Relaxed crystal structures

Zr3TaC4 (Pm-3m), relaxed in LDA:
{"group": "Pm-3m", "cell": {"a": 4.576}, "sites": [["Ta", "1a", 0, 0, 0], ["Zr", "3c", 0, 0.5, 0.5], ["C", "1b", 0.5, 0.5, 0.5], ["C", "3d", 0.5, 0, 0]]}

HfZr3C4 (Cmmm), relaxed in r2SCAN:
{"group": "Cmmm", "cell": {"a": 6.638, "b": 9.388, "c": 3.319}, "sites": [["Zr", "2a", 0, 0, 0], ["Zr", "4f", 0.25, 0.25, 0.5], ["Hf", "2b", 0.5, 0, 0], ["C", "4h", 0.2525, 0, 0.5], ["C", "4i", 0, 0.2513, 0]]}
